Relaxed structures from a DFT study of WSi2 (I4/mmm); C11b structure, in biaxial tension in (100)

They can include metastable forms, forms that only their symmetry keeps from distorting, and reference structures, such as a clean host or a free molecule. Many lattices were held, and may come from another functional.

The crystal (WSi2), relaxed in r2SCAN with its biaxial tensile strain held at 0.8% and its other strains free:
{"group": "Immm", "cell": {"a": 3.199, "b": 3.236, "c": 7.863}, "sites": [["Si", "4i", 0, 0, 0.3351], ["W", "2a", 0, 0, 0]]}

The crystal (WSi2), relaxed in r2SCAN with its biaxial tensile strain held at 2% and its other strains free:
{"group": "Immm", "cell": {"a": 3.181, "b": 3.275, "c": 7.956}, "sites": [["Si", "4i", 0, 0, 0.3355], ["W", "2a", 0, 0, 0]]}

The crystal (WSi2), relaxed in r2SCAN with its biaxial tensile strain held at 4% and its other strains free:
{"group": "Immm", "cell": {"a": 3.154, "b": 3.339, "c": 8.112}, "sites": [["Si", "4i", 0, 0, 0.3365], ["W", "2a", 0, 0, 0]]}

The crystal (WSi2), relaxed in r2SCAN with its biaxial tensile strain held at 6% and its other strains free:
{"group": "Immm", "cell": {"a": 3.125, "b": 3.403, "c": 8.268}, "sites": [["Si", "4i", 0, 0, 0.3379], ["W", "2a", 0, 0, 0]]}

The crystal (WSi2), relaxed in r2SCAN with its biaxial tensile strain held at 8% and its other strains free:
{"group": "Immm", "cell": {"a": 3.093, "b": 3.467, "c": 8.424}, "sites": [["Si", "4i", 0, 0, 0.3395], ["W", "2a", 0, 0, 0]]}

The crystal (WSi2), relaxed in r2SCAN with its biaxial tensile strain held at 10% and its other strains free:
{"group": "Immm", "cell": {"a": 3.055, "b": 3.532, "c": 8.58}, "sites": [["Si", "4i", 0, 0, 0.3413], ["W", "2a", 0, 0, 0]]}

The crystal (WSi2), relaxed in r2SCAN with its biaxial tensile strain held at 14% and its other strains free:
{"group": "Immm", "cell": {"a": 2.9, "b": 3.66, "c": 8.892}, "sites": [["Si", "4i", 0, 0, 0.3493], ["W", "2a", 0, 0, 0]]}

The crystal (WSi2), relaxed in r2SCAN with its biaxial tensile strain held at 13% and its other strains free:
{"group": "Immm", "cell": {"a": 2.975, "b": 3.628, "c": 8.814}, "sites": [["Si", "4i", 0, 0, 0.3465], ["W", "2a", 0, 0, 0]]}

The crystal (WSi2), relaxed in r2SCAN with its biaxial tensile strain held at 12% and its other strains free:
{"group": "Immm", "cell": {"a": 3.008, "b": 3.596, "c": 8.736}, "sites": [["Si", "4i", 0, 0, 0.3445], ["W", "2a", 0, 0, 0]]}

The crystal (WSi2), relaxed in r2SCAN with its biaxial tensile strain held at 11.41% and its other strains free:
{"group": "Immm", "cell": {"a": 3.023, "b": 3.577, "c": 8.69}, "sites": [["Si", "4i", 0, 0, 0.3435], ["W", "2a", 0, 0, 0]]}

The crystal (WSi2), relaxed in PBEsol with its biaxial tensile strain held at 0.8% and its other strains free:
{"group": "Immm", "cell": {"a": 3.191, "b": 3.229, "c": 7.879}, "sites": [["Si", "4i", 0, 0, 0.3348], ["W", "2a", 0, 0, 0]]}

The crystal (WSi2), relaxed in PBEsol with its biaxial tensile strain held at 2% and its other strains free:
{"group": "Immm", "cell": {"a": 3.172, "b": 3.267, "c": 7.973}, "sites": [["Si", "4i", 0, 0, 0.3351], ["W", "2a", 0, 0, 0]]}

The crystal (WSi2), relaxed in PBEsol with its biaxial tensile strain held at 4% and its other strains free:
{"group": "Immm", "cell": {"a": 3.142, "b": 3.332, "c": 8.129}, "sites": [["Si", "4i", 0, 0, 0.336], ["W", "2a", 0, 0, 0]]}

The crystal (WSi2), relaxed in PBEsol with its biaxial tensile strain held at 6% and its other strains free:
{"group": "Immm", "cell": {"a": 3.106, "b": 3.396, "c": 8.285}, "sites": [["Si", "4i", 0, 0, 0.3372], ["W", "2a", 0, 0, 0]]}

The crystal (WSi2), relaxed in PBEsol with its biaxial tensile strain held at 8% and its other strains free:
{"group": "Immm", "cell": {"a": 3.068, "b": 3.46, "c": 8.442}, "sites": [["Si", "4i", 0, 0, 0.3384], ["W", "2a", 0, 0, 0]]}

The crystal (WSi2), relaxed in PBEsol with its biaxial tensile strain held at 10% and its other strains free:
{"group": "Immm", "cell": {"a": 3.029, "b": 3.524, "c": 8.598}, "sites": [["Si", "4i", 0, 0, 0.3403], ["W", "2a", 0, 0, 0]]}

The crystal (WSi2), relaxed in PBEsol with its biaxial tensile strain held at 12% and its other strains free:
{"group": "Immm", "cell": {"a": 2.978, "b": 3.588, "c": 8.754}, "sites": [["Si", "4i", 0, 0, 0.3433], ["W", "2a", 0, 0, 0]]}

The crystal (WSi2), relaxed in PBEsol with its biaxial tensile strain held at 14% and its other strains free:
{"group": "Immm", "cell": {"a": 2.847, "b": 3.652, "c": 8.911}, "sites": [["Si", "4i", 0, 0, 0.3477], ["W", "2a", 0, 0, 0]]}

The crystal (WSi2), relaxed in PBEsol with its biaxial tensile strain held at 13% and its other strains free:
{"group": "Immm", "cell": {"a": 2.926, "b": 3.62, "c": 8.832}, "sites": [["Si", "4i", 0, 0, 0.3453], ["W", "2a", 0, 0, 0]]}

The crystal (WSi2), relaxed in PBEsol with its biaxial tensile strain held at 12.5% and its other strains free:
{"group": "Immm", "cell": {"a": 2.956, "b": 3.604, "c": 8.793}, "sites": [["Si", "4i", 0, 0, 0.3442], ["W", "2a", 0, 0, 0]]}

The crystal (WSi2), relaxed in PBEsol with its biaxial tensile strain held at 11.18% and its other strains free:
{"group": "Immm", "cell": {"a": 3.0, "b": 3.562, "c": 8.69}, "sites": [["Si", "4i", 0, 0, 0.342], ["W", "2a", 0, 0, 0]]}

The crystal (WSi2), relaxed in RPBE with its biaxial tensile strain held at 0.8% and its other strains free:
{"group": "Immm", "cell": {"a": 3.229, "b": 3.267, "c": 7.953}, "sites": [["Si", "4i", 0, 0, 0.3348], ["W", "2a", 0, 0, 0]]}

The crystal (WSi2), relaxed in RPBE with its biaxial tensile strain held at 2% and its other strains free:
{"group": "Immm", "cell": {"a": 3.211, "b": 3.306, "c": 8.048}, "sites": [["Si", "4i", 0, 0, 0.3351], ["W", "2a", 0, 0, 0]]}

The crystal (WSi2), relaxed in RPBE with its biaxial tensile strain held at 4% and its other strains free:
{"group": "Immm", "cell": {"a": 3.18, "b": 3.371, "c": 8.205}, "sites": [["Si", "4i", 0, 0, 0.336], ["W", "2a", 0, 0, 0]]}

The crystal (WSi2), relaxed in RPBE with its biaxial tensile strain held at 6% and its other strains free:
{"group": "Immm", "cell": {"a": 3.147, "b": 3.435, "c": 8.363}, "sites": [["Si", "4i", 0, 0, 0.3372], ["W", "2a", 0, 0, 0]]}

The crystal (WSi2), relaxed in RPBE with its biaxial tensile strain held at 8% and its other strains free:
{"group": "Immm", "cell": {"a": 3.11, "b": 3.5, "c": 8.521}, "sites": [["Si", "4i", 0, 0, 0.3385], ["W", "2a", 0, 0, 0]]}

The crystal (WSi2), relaxed in RPBE with its biaxial tensile strain held at 10% and its other strains free:
{"group": "Immm", "cell": {"a": 3.072, "b": 3.565, "c": 8.679}, "sites": [["Si", "4i", 0, 0, 0.3405], ["W", "2a", 0, 0, 0]]}

The crystal (WSi2), relaxed in RPBE with its biaxial tensile strain held at 12% and its other strains free:
{"group": "Immm", "cell": {"a": 3.024, "b": 3.63, "c": 8.837}, "sites": [["Si", "4i", 0, 0, 0.3435], ["W", "2a", 0, 0, 0]]}

The crystal (WSi2), relaxed in RPBE with its biaxial tensile strain held at 14% and its other strains free:
{"group": "Immm", "cell": {"a": 2.898, "b": 3.695, "c": 8.994}, "sites": [["Si", "4i", 0, 0, 0.348], ["W", "2a", 0, 0, 0]]}

The crystal (WSi2), relaxed in RPBE with its biaxial tensile strain held at 13% and its other strains free:
{"group": "Immm", "cell": {"a": 2.978, "b": 3.662, "c": 8.916}, "sites": [["Si", "4i", 0, 0, 0.3455], ["W", "2a", 0, 0, 0]]}

The crystal (WSi2), relaxed in RPBE with its biaxial tensile strain held at 12.5% and its other strains free:
{"group": "Immm", "cell": {"a": 3.004, "b": 3.646, "c": 8.876}, "sites": [["Si", "4i", 0, 0, 0.3444], ["W", "2a", 0, 0, 0]]}

The crystal (WSi2), relaxed in RPBE with its biaxial tensile strain held at 11.25% and its other strains free:
{"group": "Immm", "cell": {"a": 3.043, "b": 3.605, "c": 8.777}, "sites": [["Si", "4i", 0, 0, 0.3423], ["W", "2a", 0, 0, 0]]}
